Relaxed structures from a DFT study of these cases:
- W on Ga's site with added H near the interface of amorphous SiO2 on amorphous InGaZnO4
- W on Ga's site near the interface of amorphous SiO2 on amorphous InGaZnO4

They can include metastable forms and reference structures, such as a clean host or a free molecule. Learned potentials proposed many of the starting structures, and made any amorphous part.

A periodic cell (Ga19In20O150Si35WZn20, charge +2, net moment 1 μB), relaxed in r2SCAN:
245
Lattice="11 0 0 0 11 0 0 0 26.3236" pbc="T T T"
Si 9.34 10.104 0.105
O 4.745 10.296 0.119
O 7.647 9.992 0.199
O 6.753 1.914 0.425
O 9.807 0.567 0.459
Zn 8.874 2.161 0.539
Zn 0.473 5.817 0.546
O 1.582 7.491 0.501
O 4.674 3.758 0.591
Ga 6.296 0.176 0.724
O 2.169 2.518 0.73
O 2.08 10.418 0.806
In 5.431 5.82 0.902
O 9.568 6.043 0.983
O 6.656 7.501 1.149
O 10.033 9.061 1.17
Ga 0.948 8.769 1.849
Zn 3.037 3.9 1.941
In 8.649 7.603 1.866
O 9.114 3.252 2.127
In 1.889 1.019 2.175
O 1.108 4.767 2.171
O 6.067 10.85 2.503
Zn 4.619 9.434 2.629
O 4.324 5.452 2.665
Ga 10.745 3.64 2.821
O 2.737 8.499 2.814
O 0.007 7.517 3.062
O 0.741 10.284 3.144
O 6.068 2.893 3.215
Zn 7.906 2.456 3.336
O 3.511 10.984 3.314
O 0.515 2.07 3.373
O 3.203 2.6 3.45
Zn 3.707 7.044 3.714
O 8.194 8.596 3.654
Ga 5.566 4.564 3.768
Zn 0.857 5.952 3.837
Zn 7.42 10.331 3.841
O 7.026 5.688 3.87
In 5.036 1.264 3.988
Ga 2.267 9.867 4.127
O 8.573 0.874 4.222
O 5.162 8.3 4.224
O 10.403 4.554 4.466
In 10.655 0.641 4.655
In 10.005 8.221 4.746
Zn 6.866 7.472 4.816
O 2.442 6.201 4.932
Ga 2.561 2.25 5.145
In 8.446 4.969 5.244
O 6.2 10.985 5.287
O 1.756 0.612 5.416
O 4.782 4.656 5.441
O 7.303 3.241 5.705
O 2.688 9.074 5.699
O 8.639 6.973 5.812
O 10.578 9.875 5.769
O 4.267 1.945 5.936
Zn 5.056 9.409 5.917
O 0.241 7.051 6.083
Ga 3.15 5.01 6.246
In 7.881 1.254 6.34
O 10.079 1.873 6.328
O 1.857 3.598 6.268
Zn 10.858 3.651 6.263
Ga 1.952 7.569 6.471
Ga 5.626 3.556 6.712
O 6.222 8.019 6.874
O 9.435 4.803 7.231
In 1.989 10.522 7.244
O 3.208 6.486 7.393
Ga 10.003 6.663 7.427
O 8.141 10.536 7.516
Zn 10.007 9.85 7.62
O 4.278 10.186 7.573
Ga 4.51 1.011 7.67
O 6.108 1.933 7.686
O 6.454 4.969 7.77
O 3.948 3.962 7.882
Ga 7.51 8.83 7.914
Zn 5.256 6.68 7.952
O 2.744 1.277 8.249
O 1.612 8.632 8.155
Zn 10.33 1.659 8.331
O 9.217 8.125 8.271
Ga 2.375 3.059 8.419
Ga 7.994 4.109 8.414
O 8.471 2.305 8.498
O 0.305 10.993 8.474
O 0.422 6.153 8.687
O 0.542 3.233 8.753
In 2.28 7.024 9.387
Ga 6.804 1.658 9.455
O 4.396 7.627 9.51
Ga 10.843 4.707 9.607
O 6.85 9.079 9.641
O 5.039 0.761 9.717
Zn 4.839 4.178 9.75
In 4.771 9.639 9.701
O 8.965 5.062 9.779
Zn 0.878 9.663 9.975
O 6.695 3.489 10.102
O 3.15 3.075 10.225
O 3.409 5.606 10.58
O 6.212 6.014 10.681
O 2.821 10.108 10.691
O 7.578 0.792 10.879
In 3.108 1.131 10.863
In 8.266 9.842 10.92
O 10.258 10.375 10.854
O 1.35 8.019 11.107
O 0.529 4.956 11.299
W 7.855 5.517 11.287
Ga 4.648 6.76 11.367
O 9.723 2.537 11.505
Zn 2.385 4.246 11.538
O 8.93 6.891 11.817
Ga 10.56 0.908 11.867
O 1.262 1.617 11.951
In 7.733 2.526 12.054
O 4.722 8.499 12.056
In 0.257 6.832 12.437
O 5.709 2.528 12.534
Zn 10.738 3.763 12.652
In 2.686 9.027 12.713
O 7.479 4.667 12.838
O 7.594 9.392 12.844
O 3.598 0.951 12.947
O 4.507 5.666 13.102
O 9.858 0.02 13.417
O 2.188 6.892 13.439
O 2.378 4.16 13.469
Ga 5.744 9.121 13.543
O 5.956 0.063 13.65
Si 5.043 1.404 13.555
Zn 8.515 7.848 13.613
O 10.4 8.374 13.623
O 10.301 5.414 13.677
O 1.324 10.218 13.754
Si 3.057 5.604 13.928
Zn 7.898 0.077 14.024
In 1.918 1.863 14.004
O 8.2 2.031 14.136
In 5.644 4.09 14.131
Si 10.796 9.867 14.132
O 10.868 2.572 14.153
O 6.603 7.66 14.393
O 4.058 9.197 14.504
O 4.822 2.321 14.85
Si 9.503 2.495 15.034
Si 9.794 5.408 15.216
O 8.646 6.587 15.353
O 3.435 5.574 15.499
O 9.148 3.979 15.579
O 6.387 5.197 15.587
Si 6.992 6.652 15.624
O 10.328 9.954 15.696
O 2.05 1.958 15.98
Si 4.052 9.648 16.087
O 0.049 5.715 16.157
O 9.775 1.493 16.262
O 5.391 10.541 16.256
O 7.893 10.766 16.381
O 2.743 10.477 16.5
Si 9.511 10.955 16.674
O 6.663 7.344 17.037
O 4.393 3.706 17.064
Si 3.581 5.083 17.056
O 4.236 8.404 17.081
Si 6.506 0.156 17.226
Si 2.448 0.954 17.154
O 6.293 1.752 17.369
O 2.083 4.93 17.651
Si 0.571 5.51 17.668
Si 5.277 7.461 17.885
O 3.77 1.383 18.009
Si 4.949 2.488 17.953
O 4.463 6.075 17.983
O 1.242 0.851 18.22
O 9.888 10.705 18.206
O 0.561 6.993 18.312
O 10.575 4.527 18.48
O 6.512 10.492 18.695
Si 10.894 0.672 19.066
O 10.066 2.047 19.268
O 5.768 8.053 19.314
O 5.358 3.058 19.416
O 2.61 8.092 19.605
Si 10.339 3.555 19.756
Si 1.164 7.37 19.752
Si 5.895 9.583 19.888
O 4.364 9.952 20.283
O 3.133 3.989 20.414
O 0.246 0.019 20.485
O 0.184 8.386 20.536
O 1.355 6.007 20.584
O 0.666 3.491 20.663
Si 4.714 3.838 20.665
O 9.116 4.103 20.689
O 5.273 5.354 20.849
Si 3.351 8.829 20.853
Si 1.788 4.544 21.089
O 6.742 9.766 21.24
Si 0.628 9.721 21.355
O 4.077 7.668 21.738
O 2.21 9.605 21.695
O 4.972 3.013 22.029
Si 5.033 6.402 22.059
Si 8.838 3.967 22.277
O 6.5 6.955 22.413
O 7.552 3.041 22.548
O 1.948 4.666 22.687
O 8.918 8.044 22.847
O 10.868 9.81 22.756
Si 6.775 10.369 22.765
O 6.091 0.832 22.851
Si 6.121 2.429 22.996
O 10.187 3.428 22.985
O 8.565 5.412 23.03
O 8.357 10.611 23.078
Si 7.872 6.885 23.217
O 4.394 5.56 23.32
Si 9.453 9.48 23.411
O 6.106 9.385 23.839
Si 2.946 5.049 23.884
O 5.783 2.866 24.528
Si 10.597 3.445 24.554
O 2.379 6.343 24.702
O 0.76 2.355 24.817
O 3 3.702 24.806
O 7.591 6.93 24.829
O 9.694 9.436 25.001
O 3.009 0.922 25.149
O 2.858 9.089 25.066
O 10.926 4.933 25.162
O 9.151 3.18 25.29
Si 2.266 2.374 25.428
In 8.729 5.275 25.612
In 6.212 8.461 25.623
Si 2.777 7.571 25.681
Si 3.155 10.469 25.902
Si 5.969 3.22 26.09
O 4.332 7.283 26.162
O 6.899 4.56 26.306

A periodic cell (Ga19In20O150Si35WZn20, charge +3), relaxed in r2SCAN:
245
Lattice="11 0 0 0 11 0 0 0 26.3236" pbc="T T T"
O 6.872 4.546 0.016
Si 9.318 10.083 0.109
O 7.624 9.971 0.216
O 4.702 10.28 0.152
O 9.799 0.537 0.485
O 6.74 1.901 0.466
Zn 8.892 2.136 0.478
Zn 0.442 5.807 0.536
O 1.547 7.478 0.513
O 4.649 3.732 0.619
Ga 6.268 0.155 0.728
O 2.127 2.508 0.756
O 2.04 10.394 0.847
In 5.377 5.802 0.903
O 9.539 6.048 0.977
O 6.581 7.499 1.158
O 10.005 9.042 1.183
In 8.58 7.592 1.829
Ga 0.907 8.761 1.842
O 9.141 3.291 2.034
Zn 3.016 3.878 1.961
In 1.869 1.009 2.201
O 1.098 4.772 2.18
O 6.029 10.843 2.515
Zn 4.599 9.418 2.634
O 4.294 5.442 2.695
Ga 10.736 3.644 2.817
O 2.73 8.476 2.817
Zn 7.861 2.496 3.134
O 0.003 7.525 3.091
O 6.032 2.893 3.25
O 0.696 10.255 3.204
O 0.49 2.07 3.379
O 3.479 10.965 3.367
O 3.174 2.575 3.484
O 8.135 8.574 3.618
Zn 3.678 7.026 3.742
Ga 5.543 4.566 3.798
Zn 0.848 5.955 3.819
Zn 7.463 10.351 3.778
O 7.006 5.682 3.884
In 5.017 1.25 4.011
O 8.536 0.968 4.101
Ga 2.246 9.812 4.12
O 5.123 8.298 4.276
O 10.391 4.554 4.481
In 10.603 0.661 4.643
In 9.948 8.244 4.723
Zn 6.849 7.472 4.8
O 2.394 6.196 4.977
Ga 2.526 2.205 5.176
In 8.435 4.966 5.26
O 6.266 10.984 5.287
O 1.644 0.61 5.488
O 4.765 4.646 5.478
O 2.584 9.077 5.727
O 9.955 10.007 5.735
O 7.273 3.292 5.759
O 8.616 6.966 5.821
Zn 5.087 9.424 5.927
O 4.223 1.872 5.963
O 0.188 7.194 6.127
In 7.854 1.274 6.193
O 9.983 1.908 6.329
O 1.839 3.573 6.3
Zn 10.834 3.669 6.28
Ga 3.124 4.989 6.262
Ga 1.929 7.557 6.512
Ga 5.635 3.582 6.765
O 6.238 8.057 6.923
O 9.403 4.828 7.295
In 2.043 10.529 7.295
O 3.188 6.469 7.418
Ga 9.953 6.701 7.428
Zn 9.963 9.915 7.645
O 4.273 10.171 7.55
Ga 4.552 0.996 7.714
O 6.133 1.963 7.701
O 7.897 10.76 7.835
O 3.949 3.944 7.899
O 6.413 4.98 7.879
Zn 5.241 6.699 7.956
Ga 7.463 8.873 8.011
O 1.631 8.648 8.22
Zn 10.325 1.71 8.323
O 9.188 8.212 8.259
O 0.284 0.027 8.424
O 2.785 1.253 8.352
Ga 2.391 3.042 8.44
Ga 7.968 4.112 8.528
O 8.484 2.34 8.652
O 0.409 6.196 8.691
O 0.567 3.246 8.766
Ga 7.108 1.026 9.127
In 2.307 6.995 9.418
O 4.401 7.591 9.533
Ga 10.885 4.732 9.617
O 5.178 0.641 9.65
Zn 4.882 4.133 9.749
O 6.865 9.036 9.746
In 4.767 9.583 9.765
O 9.027 5.021 9.89
Zn 0.898 9.61 9.96
O 3.217 3.049 10.246
O 6.815 3.968 10.319
O 3.512 5.551 10.598
O 2.817 10.09 10.691
O 7.673 0.645 10.834
In 3.094 1.103 10.831
O 10.292 10.308 10.824
O 6.399 6.523 11.003
In 8.339 9.674 11.049
O 1.4 7.981 11.137
O 0.605 4.933 11.302
W 7.822 5.536 11.296
O 9.695 2.523 11.484
Ga 4.613 6.747 11.484
Zn 2.457 4.204 11.581
Ga 10.527 0.885 11.807
O 8.966 6.865 11.791
O 1.24 1.573 11.905
In 7.677 2.418 11.902
O 4.683 8.511 12.091
O 5.696 2.494 12.485
In 0.324 6.789 12.467
Zn 10.758 3.728 12.625
O 7.621 4.611 12.796
In 2.681 9.045 12.754
O 3.589 0.905 12.914
O 7.616 9.31 12.948
O 4.543 5.622 13.143
O 9.828 10.985 13.356
Si 5.038 1.351 13.514
O 2.395 4.145 13.493
O 2.244 6.877 13.457
O 5.95 0.009 13.585
O 10.443 8.36 13.594
Ga 5.731 9.069 13.593
O 10.32 5.392 13.662
Zn 8.556 7.787 13.692
O 1.309 10.268 13.778
In 1.846 1.679 13.989
Si 3.081 5.57 13.966
Zn 7.87 0.06 14.065
O 8.171 2.01 14.062
O 10.852 2.521 14.11
Si 10.772 9.865 14.111
In 5.674 4.005 14.154
O 6.557 7.59 14.429
O 4.035 9.176 14.535
O 4.867 2.242 14.83
Si 9.472 2.461 14.972
Si 9.806 5.367 15.202
O 8.65 6.552 15.337
O 9.137 3.945 15.527
O 3.454 5.566 15.533
O 6.437 5.114 15.583
Si 6.987 6.59 15.645
O 10.275 9.933 15.661
O 2.074 1.88 15.944
Si 4.042 9.609 16.125
O 9.74 1.467 16.209
O 0.05 5.671 16.152
O 5.366 10.531 16.25
O 7.86 10.749 16.362
O 2.722 10.409 16.56
Si 9.479 10.941 16.655
O 4.385 3.667 17.058
Si 3.574 5.046 17.083
O 6.679 7.247 17.074
O 4.278 8.36 17.097
Si 6.481 0.132 17.235
Si 2.433 0.911 17.163
O 6.275 1.725 17.395
O 2.071 4.889 17.66
Si 0.56 5.472 17.673
Si 5.291 7.403 17.92
O 3.747 1.354 18.02
Si 4.928 2.459 17.974
O 4.457 6.029 18.019
O 1.206 0.856 18.205
O 9.863 10.693 18.181
O 0.546 6.957 18.309
O 10.55 4.495 18.472
O 6.498 10.442 18.688
Si 10.863 0.658 19.057
O 10.024 2.025 19.264
O 5.78 8.009 19.342
O 5.325 3.038 19.434
O 2.586 8.057 19.605
Si 10.306 3.532 19.754
Si 1.138 7.34 19.754
Si 5.881 9.548 19.897
O 4.345 9.914 20.268
O 3.105 3.97 20.433
O 0.156 8.361 20.529
O 0.214 10.994 20.469
O 1.32 5.98 20.595
O 0.636 3.462 20.658
Si 4.684 3.821 20.686
O 9.085 4.09 20.684
Si 3.322 8.805 20.849
O 5.246 5.335 20.868
Si 1.752 4.517 21.099
Si 0.598 9.7 21.344
O 6.717 9.755 21.253
O 4.042 7.65 21.747
O 2.181 9.59 21.683
O 4.944 3.003 22.055
Si 4.997 6.386 22.073
Si 8.809 3.957 22.272
O 6.46 6.945 22.438
O 7.529 3.028 22.556
O 1.907 4.633 22.701
O 10.835 9.793 22.746
Si 6.745 10.36 22.776
O 6.064 0.822 22.865
O 8.884 8.03 22.86
Si 6.099 2.417 23.011
O 10.172 3.428 22.967
O 8.532 5.398 23.036
O 8.326 10.595 23.101
Si 7.839 6.869 23.227
O 4.351 5.547 23.334
Si 9.428 9.464 23.414
Si 2.904 5.033 23.892
O 6.061 9.383 23.852
Si 10.569 3.438 24.536
O 5.771 2.844 24.554
O 2.325 6.331 24.704
O 0.722 2.345 24.833
O 2.962 3.696 24.835
O 7.56 6.914 24.844
O 9.678 9.421 25.007
O 2.812 9.082 25.088
O 2.965 0.909 25.188
O 9.107 3.167 25.245
O 10.889 4.918 25.169
Si 2.226 2.367 25.45
In 8.696 5.254 25.613
In 6.164 8.436 25.615
Si 2.732 7.556 25.682
Si 3.113 10.453 25.93
Si 5.949 3.203 26.114
O 4.287 7.259 26.156

A periodic cell (Ga19In20O150Si35WZn20, charge +3), relaxed in r2SCAN:
245
Lattice="11 0 0 0 11 0 0 0 26.3236" pbc="T T T"
Si 9.348 10.082 0.102
O 4.74 10.292 0.178
O 7.657 9.995 0.253
O 9.858 0.544 0.398
O 6.789 1.914 0.394
Zn 8.92 2.127 0.413
Zn 0.514 5.835 0.516
O 1.633 7.49 0.498
O 4.721 3.728 0.599
Ga 6.303 0.185 0.727
O 2.188 2.51 0.735
O 2.063 10.396 0.788
In 5.475 5.803 0.898
O 9.611 6.033 0.992
O 6.717 7.469 1.131
O 10.072 9.062 1.163
Ga 0.983 8.788 1.829
Zn 3.074 3.898 1.934
In 8.696 7.605 1.867
O 9.203 3.234 2.002
In 1.866 1.004 2.149
O 1.166 4.78 2.139
O 6.075 10.935 2.52
Zn 4.61 9.504 2.602
O 4.362 5.466 2.667
Ga 10.804 3.647 2.756
O 2.752 8.541 2.813
O 0.034 7.532 3.047
O 0.742 10.309 3.145
Zn 7.985 2.42 3.15
O 3.496 0.042 3.305
O 0.564 2.097 3.385
O 6.205 2.935 3.444
O 3.286 2.678 3.491
O 8.226 8.654 3.625
Zn 3.746 7.091 3.69
Ga 5.576 4.612 3.811
O 7.042 5.736 3.833
Zn 0.908 5.973 3.792
Zn 7.428 10.372 3.843
In 5.036 1.307 4.007
Ga 2.268 9.907 4.133
O 8.581 0.937 4.223
O 5.189 8.366 4.196
O 10.44 4.558 4.398
In 10.666 0.684 4.68
In 10.034 8.259 4.723
Zn 6.888 7.537 4.793
O 2.478 6.236 4.905
In 8.523 5.05 5.123
Ga 2.58 2.281 5.151
O 6.214 0.037 5.297
O 1.765 0.65 5.436
O 4.832 4.73 5.504
O 2.723 9.109 5.692
O 8.647 7.027 5.767
O 10.631 9.895 5.754
Zn 5.048 9.446 5.92
O 4.275 1.994 5.972
O 7.439 3.466 6.1
O 0.266 7.056 6.06
Zn 10.884 3.665 6.22
Ga 3.149 5.054 6.234
In 7.84 1.292 6.337
O 10.047 1.917 6.348
O 1.864 3.639 6.26
Ga 1.968 7.608 6.449
Ga 5.571 3.629 6.832
O 6.226 8.049 6.855
O 9.535 4.891 7.157
In 1.998 10.541 7.27
O 3.207 6.52 7.391
Ga 10.074 6.717 7.44
O 8.17 10.55 7.442
Zn 10.016 9.865 7.586
O 4.27 10.231 7.57
Ga 4.506 1.053 7.705
O 6.104 1.99 7.728
O 3.909 3.998 7.915
Ga 7.515 8.871 7.888
Ga 8.061 4.091 8.032
O 6.384 4.99 8.008
Zn 5.26 6.731 7.954
O 1.561 8.63 8.109
O 2.717 1.322 8.264
O 9.218 8.139 8.26
Zn 10.28 1.669 8.356
Ga 2.339 3.103 8.424
O 0.28 0.018 8.465
O 8.442 2.358 8.595
O 0.51 3.241 8.746
O 0.42 6.179 8.761
In 2.299 7.073 9.386
Ga 6.755 1.803 9.546
O 4.398 7.7 9.488
O 6.852 9.168 9.598
O 4.986 0.84 9.699
Ga 10.901 4.699 9.662
In 4.776 9.722 9.733
Zn 4.791 4.201 9.795
O 8.973 4.905 9.752
Zn 0.78 9.657 9.947
O 3.038 3.121 10.266
O 6.512 3.492 10.403
O 2.687 10.114 10.477
O 3.51 5.646 10.58
In 2.979 1.133 10.733
O 6.386 6.348 10.754
In 8.203 9.929 10.936
O 10.202 10.417 10.863
O 7.421 0.845 10.987
W 7.952 5.616 11.127
O 1.344 8.03 11.11
Ga 4.682 6.94 11.323
O 0.6 4.918 11.366
O 9.623 2.492 11.603
Zn 2.505 4.337 11.659
O 8.964 6.968 11.69
Ga 10.512 0.914 11.927
O 4.758 8.76 11.923
O 1.278 1.503 12.095
In 7.568 2.528 12.234
In 0.325 6.847 12.487
O 3.741 0.388 12.567
O 7.877 4.639 12.571
In 2.731 9.245 12.612
Zn 10.69 3.713 12.666
O 7.59 9.392 12.852
O 5.58 2.476 12.986
O 4.597 6.313 13.086
Si 4.838 1.099 13.513
Ga 5.719 9.09 13.539
O 9.864 10.982 13.478
O 2.911 4.436 13.553
O 2.138 7.129 13.556
O 10.373 5.394 13.672
Zn 8.492 7.869 13.665
O 10.385 8.348 13.66
Si 3.256 6.033 13.934
O 1.315 10.216 13.886
O 5.958 10.992 13.863
Zn 7.902 0.039 14.093
In 1.774 1.409 14.199
O 8.217 1.972 14.207
O 10.897 2.537 14.19
Si 10.765 9.823 14.208
O 6.583 7.673 14.407
O 4.031 9.177 14.518
In 4.807 3.743 14.572
O 3.92 1.79 14.686
O 6.326 4.966 15.035
Si 9.529 2.447 15.075
Si 9.776 5.372 15.179
O 8.531 6.441 15.209
Si 6.859 6.41 15.414
O 3.587 5.835 15.543
O 9.194 3.939 15.598
O 10.284 9.9 15.763
Si 4.038 9.541 16.119
O 1.635 1.695 16.182
O 10.95 5.809 16.169
O 9.765 1.452 16.315
O 5.362 10.425 16.374
O 7.867 10.76 16.421
O 2.747 10.358 16.616
Si 9.486 10.926 16.737
O 4.336 3.727 16.814
O 6.552 6.883 16.926
Si 3.534 5.176 17.047
O 4.251 8.233 17.024
Si 6.475 0.158 17.238
O 6.161 1.763 17.207
Si 2.332 0.795 17.294
O 2.03 4.926 17.526
Si 0.512 5.518 17.646
Si 4.858 2.513 17.853
Si 5.3 7.328 17.854
O 3.662 1.46 17.978
O 4.403 5.991 18.127
O 0.54 6.968 18.345
O 9.851 10.652 18.265
O 10.576 4.483 18.45
O 1.308 0.561 18.515
O 6.536 10.625 18.756
Si 10.849 0.573 19.186
O 10.103 2.004 19.247
O 5.293 3.192 19.242
O 5.909 8.075 19.158
O 2.6 8.05 19.594
Si 10.363 3.513 19.732
Si 1.154 7.342 19.779
Si 5.934 9.573 19.843
O 4.382 9.891 20.182
O 3.15 4.008 20.436
O 0.697 3.455 20.629
Si 4.739 3.874 20.605
O 1.344 5.981 20.613
O 0.192 8.361 20.573
O 9.139 4.064 20.657
O 0.033 10.976 20.662
O 5.311 5.377 20.813
Si 3.352 8.82 20.81
Si 1.786 4.52 21.107
O 6.731 9.702 21.231
Si 0.62 9.682 21.422
O 2.23 9.643 21.635
O 4.093 7.672 21.704
O 5.082 2.981 21.904
Si 5.039 6.402 22.039
Si 8.878 3.944 22.249
O 6.492 6.953 22.432
O 7.626 2.984 22.544
O 1.932 4.62 22.709
Si 6.825 10.341 22.739
O 6.138 0.805 22.814
O 8.93 8.003 22.806
Si 6.174 2.402 22.945
O 10.253 3.449 22.941
O 10.955 9.673 22.877
O 8.566 5.383 22.981
O 8.421 10.57 23.001
Si 7.886 6.851 23.193
O 4.386 5.526 23.265
Si 9.471 9.416 23.41
Si 2.955 5.031 23.878
O 6.173 9.398 23.863
O 5.795 2.85 24.475
Si 10.64 3.467 24.513
O 2.415 6.336 24.695
O 0.787 2.366 24.811
O 3.034 3.695 24.817
O 7.632 6.903 24.81
O 9.604 9.355 25.01
O 10.957 4.948 25.143
O 2.905 9.08 25.06
O 3.029 0.913 25.16
O 9.177 3.198 25.217
Si 2.289 2.369 25.43
In 8.766 5.276 25.616
In 6.279 8.436 25.62
Si 2.825 7.561 25.674
Si 3.168 10.456 25.906
Si 5.992 3.212 26.04
O 4.381 7.267 26.15
O 6.918 4.552 26.254

A periodic cell (Ga19In20O150Si35WZn20, charge +3), relaxed in HSE06:
245
Lattice="11 0 0 0 11 0 0 0 26.3236" pbc="T T T"
Si 9.322 10.075 0.078
O 7.634 9.989 0.249
O 4.718 10.327 0.155
O 9.826 0.54 0.324
O 6.764 1.918 0.399
Zn 8.909 2.131 0.388
Zn 0.491 5.858 0.522
O 1.632 7.503 0.512
O 4.706 3.742 0.593
Ga 6.277 0.185 0.716
O 2.185 2.498 0.742
O 2.064 10.407 0.802
In 5.451 5.805 0.894
O 9.588 6.058 1.007
O 6.723 7.446 1.094
O 10.054 9.082 1.158
Ga 0.986 8.807 1.839
Zn 3.062 3.889 1.944
In 8.678 7.639 1.85
O 9.202 3.212 1.996
O 1.143 4.777 2.142
In 1.874 1.006 2.165
O 6.058 10.936 2.513
Zn 4.599 9.517 2.641
O 4.369 5.471 2.674
Ga 10.791 3.639 2.759
O 2.754 8.555 2.83
Zn 7.966 2.425 3.142
O 0.043 7.554 3.057
O 0.749 10.321 3.143
O 3.486 0.053 3.341
O 0.548 2.087 3.377
O 3.269 2.671 3.506
O 6.188 2.932 3.462
O 8.218 8.656 3.613
Zn 3.735 7.096 3.708
Ga 5.563 4.608 3.827
Zn 0.897 5.975 3.785
Zn 7.429 10.389 3.83
O 7.029 5.718 3.866
In 5.028 1.311 4.021
Ga 2.254 9.912 4.149
O 8.575 0.953 4.229
O 5.182 8.367 4.221
O 10.415 4.554 4.396
In 10.657 0.697 4.681
In 10.021 8.25 4.716
Zn 6.888 7.535 4.786
O 2.462 6.239 4.918
In 8.517 5.058 5.14
Ga 2.578 2.272 5.171
O 6.217 0.053 5.292
O 1.742 0.654 5.457
O 4.812 4.714 5.517
O 2.691 9.12 5.71
O 10.579 9.904 5.715
O 8.644 7.029 5.752
Zn 5.072 9.462 5.939
O 4.266 1.981 5.981
O 7.438 3.473 6.113
O 0.256 7.08 6.077
Zn 10.879 3.674 6.217
Ga 3.134 5.055 6.243
In 7.835 1.301 6.333
O 10.036 1.926 6.347
O 1.86 3.642 6.257
Ga 1.96 7.614 6.467
Ga 5.566 3.64 6.851
O 6.234 8.068 6.884
O 9.528 4.907 7.166
In 2.001 10.549 7.287
O 3.193 6.518 7.402
O 8.159 10.573 7.444
Ga 10.076 6.727 7.455
Zn 10.005 9.882 7.555
O 4.265 10.244 7.58
Ga 4.502 1.062 7.719
O 6.094 2.004 7.739
O 3.897 3.995 7.931
Ga 7.516 8.898 7.911
Ga 8.057 4.094 8.029
O 6.38 4.993 8.015
Zn 5.254 6.751 7.962
O 1.571 8.638 8.127
O 9.214 8.155 8.245
O 2.715 1.325 8.276
Zn 10.282 1.681 8.351
O 0.272 0.015 8.455
Ga 2.339 3.099 8.454
O 8.434 2.371 8.604
O 0.514 3.258 8.763
O 0.415 6.193 8.781
In 2.294 7.089 9.4
O 4.389 7.716 9.502
Ga 6.756 1.823 9.553
O 6.851 9.202 9.616
O 4.984 0.84 9.704
Ga 10.896 4.713 9.677
In 4.768 9.732 9.738
Zn 4.784 4.205 9.805
O 8.968 4.906 9.765
Zn 0.77 9.667 9.961
O 3.034 3.113 10.29
O 6.511 3.503 10.419
O 2.682 10.126 10.497
O 3.506 5.662 10.584
In 2.991 1.133 10.761
O 6.376 6.335 10.764
O 10.182 10.433 10.87
O 7.414 0.867 10.994
In 8.187 9.959 10.963
W 7.931 5.592 11.131
O 1.348 8.028 11.134
Ga 4.681 6.95 11.329
O 0.593 4.922 11.383
O 9.625 2.481 11.637
Zn 2.504 4.358 11.664
O 8.932 6.933 11.697
O 4.748 8.766 11.937
Ga 10.518 0.908 11.953
O 1.287 1.475 12.126
In 7.573 2.52 12.256
In 0.339 6.844 12.514
O 3.762 0.385 12.569
O 7.87 4.622 12.572
In 2.731 9.247 12.62
Zn 10.679 3.715 12.69
O 7.585 9.394 12.864
O 5.597 2.468 13.021
O 4.6 6.342 13.096
Si 4.841 1.095 13.528
O 9.869 10.97 13.493
O 2.946 4.448 13.555
O 2.144 7.123 13.568
Ga 5.714 9.086 13.552
O 10.377 5.396 13.694
Zn 8.485 7.859 13.668
O 10.379 8.341 13.661
Si 3.272 6.041 13.945
O 1.312 10.198 13.901
O 5.954 10.988 13.882
Zn 7.899 0.031 14.129
In 1.765 1.388 14.221
O 8.231 1.959 14.218
O 10.905 2.529 14.209
Si 10.762 9.809 14.219
O 6.589 7.678 14.432
O 4.035 9.18 14.534
In 4.802 3.736 14.583
O 3.903 1.794 14.676
O 6.301 4.975 15.041
Si 9.537 2.434 15.087
Si 9.771 5.362 15.196
O 8.523 6.422 15.215
Si 6.857 6.406 15.427
O 9.198 3.924 15.606
O 3.585 5.837 15.553
O 10.265 9.883 15.768
Si 4.051 9.537 16.134
O 1.635 1.655 16.197
O 10.935 5.801 16.193
O 9.771 1.435 16.322
O 5.366 10.431 16.39
O 7.865 10.765 16.453
O 2.76 10.339 16.642
O 4.328 3.725 16.827
Si 9.486 10.914 16.751
O 6.565 6.868 16.943
O 4.278 8.229 17.029
Si 3.535 5.181 17.054
O 6.154 1.763 17.235
Si 6.47 0.16 17.265
Si 2.337 0.773 17.313
O 2.03 4.942 17.532
Si 0.507 5.513 17.663
Si 4.847 2.514 17.869
Si 5.315 7.32 17.864
O 3.657 1.458 17.987
O 4.408 5.991 18.13
O 9.866 10.634 18.271
O 0.516 6.959 18.366
O 1.322 0.532 18.537
O 10.588 4.462 18.461
O 6.522 10.623 18.777
Si 10.861 0.548 19.197
O 10.126 1.981 19.246
O 5.918 8.072 19.166
O 5.272 3.191 19.258
O 2.575 8.048 19.604
Si 10.365 3.489 19.735
Si 1.139 7.329 19.796
Si 5.923 9.565 19.855
O 4.37 9.869 20.192
O 3.135 3.979 20.478
Si 4.724 3.858 20.627
O 9.123 4.015 20.641
O 1.345 5.964 20.611
O 0.182 8.338 20.604
O 0.683 3.447 20.652
O 0.031 10.95 20.671
O 5.287 5.362 20.829
Si 3.335 8.807 20.819
Si 1.771 4.51 21.129
O 6.715 9.707 21.241
Si 0.612 9.663 21.441
O 4.068 7.655 21.707
O 2.219 9.628 21.652
O 5.086 2.963 21.914
Si 5.015 6.391 22.047
Si 8.863 3.93 22.234
O 6.461 6.951 22.439
O 7.624 2.965 22.552
O 1.904 4.638 22.728
Si 6.817 10.337 22.749
O 6.133 0.797 22.845
O 8.906 7.996 22.782
O 10.237 3.462 22.944
O 8.543 5.383 22.909
O 10.94 9.658 22.892
Si 6.173 2.393 22.959
O 8.413 10.559 23.002
Si 7.873 6.835 23.164
O 4.359 5.522 23.273
Si 9.451 9.396 23.404
Si 2.933 5.035 23.892
O 6.171 9.391 23.868
O 5.793 2.857 24.482
Si 10.615 3.503 24.514
O 2.409 6.337 24.72
O 0.753 2.403 24.837
O 3.009 3.696 24.823
O 7.632 6.877 24.782
O 9.56 9.311 25.005
O 2.976 0.915 25.146
O 10.919 4.982 25.143
O 2.884 9.087 25.069
O 9.154 3.239 25.216
Si 2.259 2.373 25.436
In 8.743 5.292 25.647
In 6.29 8.415 25.602
Si 2.817 7.572 25.686
Si 3.149 10.469 25.904
Si 5.979 3.218 26.046
O 4.375 7.278 26.154
O 6.899 4.558 26.269
